Relaxed structures from a DFT study of the aqueous equilibrium C10H16N2O8 ⇌ C10H15N2O8⁻ + H⁺; ligand, in any protonation state: ethylenediaminetetraacetate

They can include metastable forms and fragments. Learned potentials proposed many of the starting structures.

A dissolved species (10 C, 16 H, 2 N and 8 O atoms, singlet), relaxed in B3LYP-D4 in a continuum of water:
36
pbc="F F F"
O 2.927 -2.872 2.899
C 2.586 -2.276 1.761
O 3.331 -2.134 0.815
C 1.145 -1.816 1.824
N 0.664 -1.108 0.601
C 0.673 -1.975 -0.631
C -0.56 -1.803 -1.529
O -1.519 -1.1 -1.067
O -0.536 -2.386 -2.622
C 1.327 0.241 0.443
C 0.777 1.083 -0.689
N -0.69 1.419 -0.59
C -1.162 2.005 -1.888
C -2.659 1.83 -2.149
O -3.173 0.618 -2.065
O -3.341 2.778 -2.492
C -1.06 2.268 0.59
C -1.406 1.44 1.839
O -1.473 0.185 1.71
O -1.627 2.098 2.877
H 0.498 -2.69 1.982
H 1.016 -1.143 2.684
H 0.694 -3.023 -0.306
H 1.586 -1.776 -1.202
H 1.246 0.744 1.414
H 2.389 0.071 0.232
H 0.923 0.587 -1.655
H 1.331 2.031 -0.71
H -0.907 3.069 -1.907
H -0.634 1.491 -2.703
H -1.951 2.852 0.325
H -0.239 2.968 0.792
H -0.333 -0.876 0.845
H -1.171 0.495 -0.479
H -2.531 -0.123 -1.803
H 3.855 -3.174 2.853

A dissolved species (10 C, 16 H, 2 N and 8 O atoms, singlet), relaxed in B3LYP-D4 in a continuum of water:
36
pbc="F F F"
O 2.964 -2.748 3.099
C 2.647 -2.221 1.92
O 3.421 -2.108 0.994
C 1.193 -1.799 1.912
N 0.727 -1.195 0.631
C 0.79 -2.147 -0.532
C -0.442 -2.089 -1.448
O -1.383 -1.307 -1.137
O -0.407 -2.857 -2.433
C 1.358 0.152 0.387
C 0.768 0.928 -0.772
N -0.691 1.281 -0.638
C -1.145 1.96 -1.882
C -2.654 1.961 -1.992
O -3.057 2.708 -3.012
O -3.393 1.339 -1.259
C -1.01 2.082 0.593
C -1.446 1.231 1.796
O -1.731 1.876 2.828
O -1.501 -0.022 1.652
H 0.565 -2.678 2.117
H 1.024 -1.073 2.719
H 0.858 -3.166 -0.132
H 1.7 -1.945 -1.109
H 1.29 0.707 1.33
H 2.418 -0.009 0.163
H 0.878 0.386 -1.719
H 1.324 1.871 -0.858
H -0.746 2.984 -1.907
H -0.746 1.414 -2.749
H -1.831 2.77 0.359
H -0.131 2.688 0.85
H -0.285 -0.975 0.833
H -1.197 0.356 -0.606
H -4.03 2.666 -3.097
H 3.902 -3.023 3.1

A dissolved species (10 C, 16 H, 2 N and 8 O atoms, singlet), relaxed in B3LYP-D4 in a continuum of water:
36
pbc="F F F"
O 2.476 -2.858 3.362
C 2.19 -2.429 2.138
O 2.954 -2.491 1.198
C 0.783 -1.871 2.095
N 0.369 -1.323 0.772
C 0.324 -2.359 -0.318
C -0.92 -2.254 -1.216
O -1.77 -1.357 -0.957
O -0.986 -3.101 -2.132
C 1.131 -0.066 0.427
C 0.619 0.679 -0.788
N -0.802 1.173 -0.681
C -1.306 1.689 -1.986
C -0.642 2.963 -2.462
O -1.129 3.319 -3.646
O 0.207 3.585 -1.859
C -1.066 2.102 0.471
C -1.573 1.389 1.735
O -1.736 0.138 1.69
O -1.801 2.136 2.711
H 0.077 -2.669 2.365
H 0.688 -1.073 2.845
H 0.31 -3.349 0.154
H 1.234 -2.283 -0.924
H 1.119 0.563 1.325
H 2.169 -0.349 0.223
H 0.67 0.064 -1.695
H 1.267 1.55 -0.932
H -1.17 0.905 -2.743
H -2.386 1.869 -1.883
H -1.837 2.819 0.161
H -0.151 2.663 0.696
H -0.613 -0.989 0.958
H -1.373 0.297 -0.544
H -0.706 4.147 -3.948
H 3.38 -3.228 3.386

A dissolved species (10 C, 16 H, 2 N and 8 O atoms, singlet), relaxed in B3LYP-D4 in a continuum of water:
36
pbc="F F F"
O -0.813 -4.702 0.768
C -0.858 -3.568 0.322
O -1.054 -3.356 -0.963
C -0.768 -2.374 1.275
N 0.171 -1.286 0.859
C 1.607 -1.697 0.899
C 2.507 -0.714 0.136
O 3.73 -0.811 0.307
O 1.916 0.101 -0.649
C -0.088 -0.021 1.654
C -1.036 0.906 0.921
N -0.397 1.467 -0.336
C -1.344 1.489 -1.493
C -1.689 0.075 -1.984
O -2.64 -0.038 -2.768
O -0.934 -0.868 -1.571
C 0.231 2.798 -0.064
C 1.209 3.29 -1.134
O 1.146 4.443 -1.524
O 2.151 2.48 -1.569
H -0.466 -2.731 2.266
H -1.775 -1.936 1.339
H 1.919 -1.785 1.948
H 1.7 -2.683 0.422
H 0.873 0.466 1.853
H -0.525 -0.307 2.618
H -1.96 0.39 0.637
H -1.307 1.746 1.572
H -0.864 2.028 -2.322
H -2.248 2.035 -1.196
H 0.794 2.713 0.877
H -0.567 3.538 0.058
H -0.065 -1.065 -0.143
H 0.392 0.817 -0.585
H -1.12 -2.386 -1.261
H 2.175 1.546 -1.169

A dissolved species (10 C, 16 H, 2 N and 8 O atoms, singlet), relaxed in B3LYP-D4 in a continuum of water:
36
pbc="F F F"
O -1.151 -4.732 0.785
C -1.08 -3.601 0.335
O -1.26 -3.373 -0.949
C -0.862 -2.421 1.284
N 0.157 -1.42 0.843
C 1.549 -1.959 0.831
C 2.498 -1.07 0.009
O 1.997 -0.107 -0.637
O 3.703 -1.4 0.034
C 0.041 -0.144 1.648
C -0.887 0.845 0.976
N -0.291 1.415 -0.302
C -1.306 1.453 -1.404
C -1.705 0.057 -1.896
O -2.716 -0.024 -2.608
O -0.939 -0.909 -1.565
C 0.315 2.748 -0.028
C 1.198 3.239 -1.155
O 1.478 2.604 -2.149
O 1.646 4.462 -0.895
H -0.564 -2.807 2.265
H -1.825 -1.9 1.379
H 1.897 -2.057 1.868
H 1.532 -2.957 0.374
H 1.044 0.275 1.781
H -0.354 -0.401 2.639
H -1.849 0.383 0.728
H -1.089 1.679 1.658
H -0.877 1.998 -2.253
H -2.184 2.001 -1.039
H 0.937 2.664 0.874
H -0.486 3.473 0.173
H -0.083 -1.164 -0.15
H 0.51 0.786 -0.59
H -1.235 -2.401 -1.25
H 2.237 4.764 -1.613

A dissolved species (10 C, 16 H, 2 N and 8 O atoms, singlet), relaxed in B3LYP-D4 in a continuum of water:
36
pbc="F F F"
O 1.252 -3.362 3.487
C 0.642 -2.757 2.476
O -0.474 -3.025 2.085
C 1.511 -1.663 1.893
N 0.922 -1.11 0.643
C 0.989 -2.088 -0.497
C -0.241 -2.057 -1.417
O -1.179 -1.264 -1.13
O -0.206 -2.855 -2.378
C 1.566 0.218 0.339
C 0.991 0.951 -0.855
N -0.461 1.338 -0.729
C -0.915 1.957 -2.004
C -2.429 1.957 -2.107
O -2.939 2.602 -3.151
O -3.153 1.391 -1.317
C -0.753 2.212 0.459
C -1.174 1.434 1.716
O -1.266 0.179 1.636
O -1.41 2.138 2.721
H 1.578 -0.857 2.638
H 2.526 -2.031 1.69
H 1.071 -3.1 -0.084
H 1.904 -1.887 -1.07
H 1.506 0.819 1.254
H 2.626 0.026 0.131
H 1.085 0.365 -1.777
H 1.565 1.877 -0.984
H -0.512 2.977 -2.08
H -0.521 1.367 -2.844
H -1.572 2.891 0.199
H 0.136 2.824 0.663
H -0.083 -0.887 0.865
H -0.984 0.428 -0.642
H -2.264 3.029 -3.71
H 0.664 -4.036 3.881

A dissolved species (10 C, 16 H, 2 N and 8 O atoms, singlet), relaxed in B3LYP-D4 in a continuum of water:
36
pbc="F F F"
O 2.934 -2.88 2.986
C 2.602 -2.327 1.825
O 3.357 -2.217 0.882
C 1.16 -1.869 1.858
N 0.677 -1.233 0.599
C 0.688 -2.165 -0.581
C -0.564 -2.053 -1.466
O -1.48 -1.263 -1.106
O -0.569 -2.789 -2.476
C 1.333 0.103 0.358
C 0.728 0.913 -0.77
N -0.717 1.301 -0.583
C -1.198 2.007 -1.802
C -2.714 2.024 -1.865
O -3.246 2.743 -2.847
O -3.421 1.407 -1.098
C -0.974 2.092 0.67
C -1.387 1.232 1.874
O -1.61 1.864 2.928
O -1.487 -0.016 1.707
H 0.516 -2.736 2.063
H 1.027 -1.153 2.681
H 0.733 -3.193 -0.201
H 1.59 -1.979 -1.175
H 1.306 0.644 1.312
H 2.382 -0.079 0.099
H 0.793 0.383 -1.728
H 1.306 1.842 -0.86
H -0.788 3.027 -1.82
H -0.83 1.472 -2.69
H -1.785 2.803 0.475
H -0.072 2.673 0.903
H -0.324 -0.995 0.829
H -1.246 0.391 -0.545
H -2.583 3.204 -3.393
H 3.864 -3.18 2.96

A dissolved species with 12 outer waters (10 C, 40 H, 2 N and 20 O atoms, singlet), relaxed in B3LYP-D4 in a continuum of water:
72
pbc="F F F"
O 2.789 -1.583 3.413
C 2.608 -1.245 2.164
O 3.454 -1.293 1.281
C 1.182 -0.787 1.929
N 0.896 -0.299 0.545
C 1.035 -1.359 -0.509
C -0.082 -1.314 -1.553
O -1.03 -0.505 -1.391
O 0.031 -2.148 -2.49
C 1.63 0.987 0.244
C 1.193 1.687 -1.027
N -0.236 2.165 -1.038
C -0.6 2.683 -2.391
C -2.084 2.484 -2.633
O -2.429 2.729 -3.875
O -2.841 2.099 -1.758
C -0.551 3.13 0.064
C -1.027 2.417 1.331
O -1.104 3.114 2.372
O -1.327 1.197 1.229
H 0.501 -1.624 2.132
H 0.936 0.021 2.63
H 0.988 -2.34 -0.02
H 2.014 -1.266 -0.992
H 1.525 1.625 1.128
H 2.691 0.74 0.132
H 1.324 1.046 -1.906
H 1.832 2.571 -1.156
H -0.317 3.742 -2.474
H -0.044 2.117 -3.148
H -1.361 3.792 -0.268
H 0.336 3.745 0.26
H -0.115 -0.036 0.599
H -0.83 1.317 -0.899
H -3.35 2.316 -4.067
H 3.743 -1.912 3.628
O -2.957 -2.078 0.13
H -2.359 -1.401 -0.236
H -2.59 -2.301 1.019
O -2.072 -4.077 -1.626
H -2.437 -3.424 -0.985
H -1.345 -3.588 -2.051
O 5.123 -2.446 4.052
H 5.665 -2.328 3.23
H 5.531 -1.873 4.72
O 6.106 -2.087 1.553
H 6.69 -1.326 1.41
H 5.199 -1.755 1.367
O -0.249 5.728 2.519
H 0.64 5.686 2.902
H -0.534 4.786 2.448
O -0.619 1.851 4.791
H -0.775 2.325 3.939
H 0.341 1.73 4.837
O -2.065 -2.713 2.673
H -1.984 -1.804 3.062
H -1.179 -3.101 2.728
O -3.279 -0.779 -3.185
H -2.791 -1.313 -3.853
H -2.581 -0.57 -2.528
O -2.122 -0.138 3.469
H -1.588 0.346 4.133
H -1.898 0.339 2.633
O -1.526 -2.27 -4.738
H -1.097 -1.755 -5.437
H -0.92 -2.203 -3.959
O -4.515 1.32 -4.363
H -4.126 0.517 -3.915
H -5.319 1.533 -3.864
O 2.069 -3.996 -2.675
H 2.815 -3.539 -3.089
H 1.368 -3.307 -2.596

A dissolved species with 12 outer waters (10 C, 40 H, 2 N and 20 O atoms, singlet), relaxed in B3LYP-D4 in a continuum of water:
72
pbc="F F F"
O 4.689 -2.272 1.532
C 4.02 -1.722 0.553
O 4.368 -1.697 -0.621
C 2.723 -1.119 1.05
N 1.935 -0.382 0.016
C 1.442 -1.273 -1.09
C -0.043 -1.102 -1.41
O -0.687 -0.166 -0.872
O -0.518 -1.95 -2.209
C 2.637 0.881 -0.424
C 1.802 1.792 -1.303
N 0.508 2.238 -0.677
C -0.365 2.909 -1.689
C -1.816 2.809 -1.252
O -2.665 2.973 -2.228
O -2.109 2.574 -0.086
C 0.659 3.026 0.598
C 0.221 2.21 1.82
O -0.176 2.845 2.82
O 0.315 0.951 1.732
H 2.079 -1.922 1.44
H 2.935 -0.426 1.875
H 1.6 -2.316 -0.793
H 2.033 -1.09 -1.996
H 2.959 1.383 0.496
H 3.528 0.595 -0.993
H 1.542 1.301 -2.248
H 2.395 2.687 -1.532
H -0.062 3.959 -1.806
H -0.242 2.398 -2.651
H 0.066 3.942 0.525
H 1.712 3.315 0.716
H 1.111 -0.033 0.575
H -0.004 1.342 -0.465
H -3.64 2.715 -1.953
H 5.569 -2.722 1.241
O -2.488 -0.929 -3.818
H -2.642 -1.584 -4.515
H -1.801 -1.334 -3.231
O 6.781 -2.603 -1.66
H 6.615 -3.28 -2.334
H 5.89 -2.28 -1.394
O -4.631 -0.505 -2.137
H -3.907 -0.657 -2.793
H -4.207 -0.71 -1.275
O -4.416 1.65 1.024
H -4.491 1.84 1.991
H -3.606 2.116 0.722
O 0.09 -3.24 1.858
H -0.228 -3.554 0.984
H -0.469 -2.463 2.08
O -3.164 -0.739 0.309
H -2.354 -0.456 -0.171
H -3.605 0.091 0.608
O -5.006 2.149 -1.678
H -5.081 2.115 -0.701
H -4.911 1.188 -1.929
O -1.439 -0.954 2.559
H -2.118 -0.949 1.848
H -0.786 -0.273 2.268
O -4.491 2.078 3.736
H -4.583 3.01 3.984
H -3.559 1.834 3.981
O -0.77 -4.265 -0.648
H -0.669 -3.536 -1.298
H -0.143 -4.944 -0.938
O 6.923 -3.395 0.927
H 6.869 -4.358 1.038
H 7.018 -3.244 -0.049
O -1.951 1.27 4.302
H -1.297 1.843 3.836
H -1.89 0.417 3.821

A dissolved species with 12 outer waters (10 C, 40 H, 2 N and 20 O atoms, singlet), relaxed in B3LYP-D4 in a continuum of water:
72
pbc="F F F"
O 4.287 -1.281 2.001
C 3.75 -0.577 1.035
O 4.338 -0.186 0.037
C 2.283 -0.309 1.308
N 1.548 0.336 0.179
C 1.564 -0.501 -1.07
C 0.196 -0.643 -1.736
O -0.763 0.05 -1.312
O 0.137 -1.476 -2.676
C 1.946 1.779 -0.006
C 1.059 2.565 -0.951
N -0.388 2.641 -0.54
C -1.199 3.293 -1.608
C -2.666 2.94 -1.444
O -3.415 3.472 -2.379
O -3.069 2.219 -0.546
C -0.617 3.256 0.813
C -0.888 2.211 1.898
O -1.313 2.652 2.988
O -0.663 0.999 1.621
H 1.779 -1.26 1.527
H 2.188 0.334 2.194
H 1.91 -1.506 -0.807
H 2.281 -0.077 -1.783
H 1.969 2.224 0.996
H 2.963 1.798 -0.412
H 1.078 2.147 -1.964
H 1.444 3.592 -0.999
H -1.045 4.381 -1.577
H -0.858 2.921 -2.583
H -1.472 3.936 0.756
H 0.263 3.855 1.085
H 0.564 0.379 0.549
H -0.719 1.645 -0.524
H -4.391 3.148 -2.299
H 5.261 -1.549 1.807
O -2.342 -1.149 1.726
H -1.775 -0.344 1.765
H -2.778 -1.2 2.61
O -5.82 2.59 -2.272
H -6.316 2.971 -1.531
H -5.743 1.618 -2.068
O 5.846 -2.364 -1.104
H 5.46 -1.479 -0.964
H 5.056 -2.957 -1.033
O -0.504 -3.047 0.768
H -1.138 -2.41 1.166
H -0.89 -3.239 -0.112
O -3.451 -1.089 4.249
H -3.222 -1.861 4.787
H -2.877 -0.356 4.591
O 3.537 -3.842 -0.835
H 3.073 -3.438 -0.086
H 2.983 -3.626 -1.628
O -1.791 -3.357 -1.791
H -2.451 -2.694 -1.491
H -1.13 -2.802 -2.254
O -1.88 0.999 5.061
H -1.034 0.693 5.421
H -1.638 1.566 4.28
O 2.108 -3.296 -3.106
H 2.713 -2.905 -3.754
H 1.412 -2.604 -2.958
O 6.644 -2.175 1.487
H 7.369 -1.534 1.55
H 6.513 -2.333 0.514
O -5.561 -0.063 -1.843
H -6.262 -0.445 -1.295
H -4.713 -0.404 -1.455
O -3.226 -1.091 -0.882
H -3.093 -1.133 0.095
H -2.419 -0.61 -1.182

A dissolved species with 12 outer waters (10 C, 40 H, 2 N and 20 O atoms, singlet), relaxed in B3LYP-D4 in a continuum of water:
72
pbc="F F F"
O -0.967 -5.382 1.03
C -1.085 -4.187 0.839
O -0.968 -3.685 -0.38
C -1.435 -3.251 1.996
N -0.582 -2.024 2.088
C 0.847 -2.327 2.415
C 1.762 -1.149 2.075
O 2.968 -1.246 2.343
O 1.211 -0.16 1.494
C -1.197 -0.999 3.027
C -2.068 -0.006 2.28
N -1.247 0.878 1.363
C -1.899 1.095 0.04
C -1.863 -0.155 -0.834
O -2.494 -0.11 -1.907
O -1.142 -1.121 -0.431
C -0.858 2.166 2.023
C 0.26 2.91 1.285
O 0.086 4.055 0.883
O 1.42 2.325 1.131
H -1.353 -3.802 2.939
H -2.476 -2.923 1.855
H 0.919 -2.592 3.478
H 1.167 -3.192 1.817
H -0.386 -0.494 3.562
H -1.806 -1.537 3.763
H -2.822 -0.519 1.671
H -2.591 0.635 2.999
H -1.351 1.881 -0.493
H -2.927 1.442 0.197
H -0.5 1.926 3.033
H -1.743 2.807 2.083
H -0.595 -1.593 1.133
H -0.346 0.364 1.198
H -1.133 -2.692 -0.485
H 1.467 1.336 1.377
O 1.619 -4.044 -1.792
H 0.834 -3.992 -1.218
H 2.365 -3.672 -1.264
O -1.966 2.567 -2.98
H -2.313 1.697 -2.702
H -0.981 2.449 -2.958
O -2.214 4.443 -0.942
H -2.131 3.764 -1.656
H -1.433 4.314 -0.373
O 1.412 -0.122 -1.58
H 0.759 -0.406 -0.917
H 1.316 -0.783 -2.319
O -1.677 -1.87 -3.851
H -2.011 -1.287 -3.126
H -2.086 -2.733 -3.689
O 1.078 -1.959 -3.524
H 1.265 -2.758 -2.974
H 0.101 -1.965 -3.66
O 3.817 -0.176 -0.319
H 2.928 -0.157 -0.76
H 3.623 -0.289 0.631
O 2.056 4.182 -1.343
H 1.485 4.269 -0.557
H 2.815 3.626 -1.05
O 3.838 -3.027 -0.491
H 3.865 -3.274 0.447
H 3.895 -2.045 -0.485
O 0.739 2.253 -2.852
H 0.957 1.421 -2.371
H 1.181 2.967 -2.335
O -4.319 3.841 0.741
H -4.667 2.978 0.473
H -3.576 4.016 0.113
O 4.265 2.579 -0.716
H 4.133 1.617 -0.541
H 4.756 2.906 0.053

A dissolved species with 12 outer waters (10 C, 40 H, 2 N and 20 O atoms, singlet), relaxed in B3LYP-D4 in a continuum of water:
72
pbc="F F F"
O -0.452 -4.415 2.182
C -0.761 -3.348 1.679
O -0.96 -3.254 0.381
C -1.014 -2.129 2.569
N -0.322 -0.869 2.151
C 1.161 -0.938 2.317
C 1.887 0.153 1.528
O 3.125 0.214 1.663
O 1.191 0.889 0.767
C -0.941 0.335 2.837
C -1.999 0.981 1.962
N -1.376 1.647 0.75
C -2.142 1.418 -0.513
C -1.996 -0.014 -1.031
O -2.59 -0.281 -2.096
O -1.264 -0.809 -0.373
C -1.113 3.096 1.013
C -0.196 3.767 -0.009
O -0.514 4.832 -0.513
O 0.958 3.208 -0.308
H -0.71 -2.366 3.593
H -2.096 -1.935 2.544
H 1.402 -0.871 3.386
H 1.511 -1.91 1.946
H -0.141 1.042 3.083
H -1.395 -0.002 3.776
H -2.732 0.245 1.611
H -2.535 1.746 2.535
H -1.757 2.096 -1.285
H -3.199 1.662 -0.339
H -0.626 3.174 1.995
H -2.072 3.625 1.038
H -0.521 -0.755 1.124
H -0.429 1.203 0.631
H -1.189 -2.341 0.016
H 1.179 2.338 0.164
O 1.612 -4.19 4.214
H 0.831 -4.288 3.639
H 2.372 -4.247 3.589
O 3.695 -4.427 2.389
H 4.561 -4.601 2.786
H 3.838 -3.65 1.786
O 4.326 1.324 -0.563
H 3.906 1.003 0.271
H 4.213 2.286 -0.545
O -1.668 1.579 -4.039
H -2.186 2.413 -3.934
H -2.093 0.937 -3.436
O 4.064 -2.327 0.702
H 3.34 -2.313 0.026
H 3.926 -1.488 1.184
O -3.036 3.96 -3.805
H -3.934 3.925 -4.168
H -3.143 4.317 -2.889
O 0.28 -3.858 -2.234
H -0.132 -4.039 -1.373
H -0.405 -3.337 -2.721
O -1.606 -2.374 -3.59
H -2.363 -2.914 -3.861
H -1.989 -1.662 -3.022
O 0.872 2.075 -3.125
H -0.058 1.889 -3.411
H 0.799 2.529 -2.27
O -3.235 5.012 -1.263
H -3.705 4.407 -0.669
H -2.315 5.022 -0.925
O 2.019 -2.014 -1.054
H 1.458 -2.647 -1.555
H 2.223 -1.264 -1.663
O 2.777 0.143 -2.567
H 3.328 0.601 -1.891
H 2.058 0.783 -2.784

A dissolved species with 12 outer waters (10 C, 40 H, 2 N and 20 O atoms, singlet), relaxed in B3LYP-D4 in a continuum of water:
72
pbc="F F F"
O -1.538 -3.844 0.861
C -1.728 -2.661 0.591
O -1.936 -2.296 -0.642
C -1.817 -1.626 1.714
N -0.923 -0.436 1.542
C 0.518 -0.762 1.762
C 1.431 0.323 1.196
O 2.663 0.192 1.383
O 0.888 1.259 0.548
C -1.397 0.731 2.391
C -2.311 1.657 1.609
N -1.563 2.399 0.516
C -2.344 2.485 -0.757
C -2.425 1.126 -1.453
O -3.15 1.03 -2.457
O -1.709 0.195 -0.965
C -1.072 3.731 0.996
C -0.011 4.369 0.096
O -0.17 5.505 -0.326
O 1.09 3.707 -0.171
H -1.58 -2.101 2.671
H -2.854 -1.264 1.732
H 0.691 -0.903 2.837
H 0.749 -1.706 1.25
H -0.516 1.263 2.767
H -1.941 0.325 3.252
H -3.135 1.103 1.144
H -2.746 2.4 2.289
H -1.835 3.184 -1.434
H -3.345 2.877 -0.534
H -0.625 3.583 1.989
H -1.93 4.408 1.076
H -1.029 -0.131 0.542
H -0.704 1.833 0.319
H -1.965 -1.292 -0.838
H 1.142 2.757 0.172
O 1.142 -1.267 -1.702
H 1.81 -1.787 -1.203
H 0.664 -1.896 -2.292
O 3.61 -1.502 3.367
H 3.197 -1.236 4.202
H 3.263 -0.868 2.696
O 2.246 1.068 -2.628
H 2.846 1.343 -1.9
H 1.846 0.218 -2.318
O -0.753 -5.115 -1.611
H -1.428 -5.748 -1.9
H -1.084 -4.769 -0.756
O 3.184 -2.321 -0.125
H 2.945 -2.944 0.604
H 3.244 -1.46 0.327
O 0.199 2.802 -3.371
H 0.942 2.233 -3.062
H 0.497 3.724 -3.229
O 3.993 1.741 -0.503
H 3.88 2.673 -0.265
H 3.558 1.241 0.227
O 0.877 5.555 -2.98
H 0.623 5.672 -2.042
H 1.834 5.708 -2.997
O -2.642 -1.357 -3.846
H -3.456 -1.879 -3.79
H -2.832 -0.538 -3.328
O -0.348 -2.924 -3.354
H -1.177 -2.407 -3.466
H -0.577 -3.681 -2.77
O 2.713 -3.835 2.142
H 1.796 -4.042 2.435
H 2.996 -3.068 2.691
O 0.141 -4.508 2.999
H -0.108 -3.976 3.77
H -0.515 -4.269 2.308

A dissolved species (10 C, 15 H, 2 N and 8 O atoms, charge -1, singlet), relaxed in B3LYP-D4 in a continuum of water:
35
pbc="F F F"
O -1.506 -1.225 0.431
C -1.699 -1.744 -0.721
O -2.241 -2.836 -0.943
C -1.265 -0.911 -1.93
N -0.318 0.189 -1.573
C -0.146 1.177 -2.687
C -1.398 2.018 -2.991
O -1.297 2.747 -4.012
O -2.38 1.939 -2.215
C 1.026 -0.364 -1.138
C 1.563 0.32 0.101
N 0.761 -0.048 1.33
C 1.325 -1.266 1.99
C 0.411 -1.948 3.009
O -0.839 -2.204 2.687
O 0.867 -2.308 4.081
C 0.606 1.103 2.268
C -0.322 2.185 1.689
O -0.416 3.232 2.369
O -0.923 1.929 0.61
H -0.784 -1.546 -2.685
H -2.163 -0.458 -2.367
H 0.661 1.862 -2.389
H 0.178 0.627 -3.581
H 1.733 -0.219 -1.963
H 0.923 -1.444 -0.984
H 2.601 0.01 0.271
H 1.546 1.409 -0.008
H 2.261 -0.986 2.484
H 1.541 -2.006 1.206
H 1.601 1.509 2.491
H 0.163 0.733 3.202
H -0.726 0.735 -0.775
H -0.201 -0.301 0.988
H -1.142 -1.911 1.755

A dissolved species (10 C, 15 H, 2 N and 8 O atoms, charge -1, singlet), relaxed in B3LYP-D4 in a continuum of water:
35
pbc="F F F"
O -1.646 -1.005 0.692
C -2.036 -1.485 -0.425
O -2.764 -2.477 -0.572
C -1.605 -0.74 -1.693
N -0.496 0.236 -1.466
C -0.37 1.25 -2.566
C -0.021 0.717 -3.968
O -0.012 1.607 -4.858
O 0.231 -0.502 -4.124
C 0.823 -0.418 -1.115
C 1.491 0.269 0.059
N 0.73 0.036 1.346
C 1.258 -1.167 2.06
C 0.378 -1.707 3.189
O -0.907 -1.894 2.976
O 0.887 -2.021 4.252
C 0.671 1.254 2.206
C -0.235 2.343 1.606
O -0.905 2.059 0.574
O -0.248 3.43 2.223
H -1.3 -1.45 -2.468
H -2.473 -0.174 -2.061
H -1.324 1.792 -2.61
H 0.407 1.962 -2.254
H 1.481 -0.36 -1.986
H 0.643 -1.48 -0.908
H 2.507 -0.123 0.188
H 1.564 1.35 -0.106
H 2.245 -0.92 2.469
H 1.366 -1.974 1.321
H 1.692 1.628 2.357
H 0.258 0.969 3.184
H -0.771 0.832 -0.64
H -0.262 -0.195 1.067
H -1.257 -1.644 2.052

A dissolved species (10 C, 15 H, 2 N and 8 O atoms, charge -1, singlet), relaxed in B3LYP-D4 in a continuum of water:
35
pbc="F F F"
O -1.342 -3.621 -0.545
C -0.66 -2.576 -0.476
O -0.467 -1.734 -1.395
C 0.046 -2.33 0.869
N 0.723 -0.993 0.927
C 2.017 -1.032 1.683
C 3.169 -1.677 0.911
O 3.851 -2.545 1.426
O 3.442 -1.221 -0.295
C -0.149 0.123 1.451
C -1.335 0.478 0.578
N -0.978 0.942 -0.811
C -2.205 1.135 -1.659
C -3.14 2.294 -1.269
O -4.154 2.394 -2.007
O -2.846 3.027 -0.294
C -0.027 2.102 -0.869
C 1.449 1.688 -0.961
O 1.687 0.449 -1.154
O 2.293 2.591 -0.866
H 0.81 -3.109 0.989
H -0.657 -2.407 1.709
H 2.315 0.004 1.898
H 1.858 -1.565 2.625
H 0.503 0.991 1.6
H -0.524 -0.187 2.434
H -2.03 -0.362 0.458
H -1.872 1.296 1.069
H -2.765 0.191 -1.63
H -1.854 1.29 -2.688
H -0.185 2.745 0.003
H -0.26 2.687 -1.768
H 0.951 -0.717 -0.057
H 2.848 -0.466 -0.632
H -0.511 0.118 -1.254

A dissolved species (10 C, 15 H, 2 N and 8 O atoms, charge -1, singlet), relaxed in B3LYP-D4 in a continuum of water:
35
pbc="F F F"
O -1.968 -1.291 0.314
C -1.521 -2.314 -0.316
O -2.216 -3.078 -1.013
C -0.017 -2.614 -0.173
N 0.735 -1.574 0.498
C 1.262 -1.865 1.808
C 0.314 -1.602 2.978
O 0.686 -1.764 4.133
O -0.913 -1.192 2.726
C 1.482 -0.659 -0.348
C 0.594 0.198 -1.244
N -0.495 0.904 -0.474
C -0.059 1.699 0.722
C 1.052 2.743 0.569
O 1.68 3.013 1.608
O 1.249 3.299 -0.558
C -1.553 1.503 -1.355
C -1.174 2.334 -2.582
O -1.913 2.268 -3.558
O -0.146 3.13 -2.557
H 0.059 -3.562 0.385
H 0.386 -2.816 -1.182
H 2.15 -1.247 2.009
H 1.59 -2.917 1.914
H 2.179 -1.186 -1.03
H 2.096 -0.013 0.293
H 1.208 0.936 -1.771
H 0.071 -0.411 -1.994
H -0.952 2.212 1.104
H 0.252 0.977 1.483
H -2.153 0.663 -1.723
H -2.198 2.128 -0.72
H 0.421 3.157 -1.652
H -1.032 0.104 -0.037
H -1.156 -1.162 1.744

A dissolved species (10 C, 15 H, 2 N and 8 O atoms, charge -1, singlet), relaxed in B3LYP-D4 in a continuum of water:
35
pbc="F F F"
O 3.97 -1.47 -2.721
C 2.866 -1.258 -2.17
O 1.992 -2.109 -1.854
C 2.558 0.201 -1.786
N 1.106 0.324 -1.433
C 0.242 0.59 -2.623
C -1.225 0.233 -2.357
O -2.072 0.671 -3.147
O -1.453 -0.526 -1.353
C 0.836 1.293 -0.303
C 0.723 0.611 1.047
N -0.583 -0.138 1.2
C -1.713 0.775 1.565
C -3.107 0.167 1.41
O -3.434 -0.407 0.27
O -3.92 0.273 2.312
C -0.481 -1.357 2.071
C -0.116 -1.12 3.548
O 0.116 0.047 3.945
O -0.08 -2.172 4.235
H 2.804 0.908 -2.587
H 3.15 0.449 -0.895
H 0.347 1.645 -2.905
H 0.599 -0.034 -3.454
H -0.068 1.862 -0.55
H 1.667 2.006 -0.272
H 1.535 -0.113 1.192
H 0.781 1.361 1.841
H -1.575 1.092 2.602
H -1.666 1.654 0.907
H 0.279 -2.005 1.612
H -1.444 -1.882 2.014
H -0.806 -0.497 0.241
H 0.882 -0.654 -1.154
H -2.711 -0.42 -0.45

A dissolved species (10 C, 15 H, 2 N and 8 O atoms, charge -1, singlet), relaxed in B3LYP-D4 in a continuum of water:
35
pbc="F F F"
O -1.867 -1.445 0.236
C -1.409 -2.338 -0.561
O -2.109 -3.046 -1.311
C 0.116 -2.551 -0.567
N 0.855 -1.583 0.217
C 1.477 -2.037 1.435
C 0.607 -1.977 2.691
O 1.069 -2.266 3.787
O -0.654 -1.607 2.576
C 1.498 -0.502 -0.511
C 0.514 0.419 -1.224
N -0.574 0.926 -0.31
C -0.121 1.571 0.969
C 0.908 2.705 0.919
O 1.582 2.862 1.953
O 0.996 3.438 -0.117
C -1.716 1.568 -1.046
C -1.46 2.59 -2.154
O -2.243 2.607 -3.098
O -0.489 3.45 -2.057
H 0.29 -3.57 -0.181
H 0.452 -2.558 -1.619
H 2.364 -1.428 1.665
H 1.834 -3.082 1.367
H 2.187 -0.872 -1.297
H 2.107 0.079 0.194
H 1.053 1.268 -1.657
H -0.009 -0.106 -2.035
H -1.022 1.955 1.467
H 0.282 0.771 1.597
H -2.278 0.746 -1.504
H -2.364 2.048 -0.299
H 0.122 3.389 -1.183
H -1.035 0.037 0.031
H -0.963 -1.461 1.626
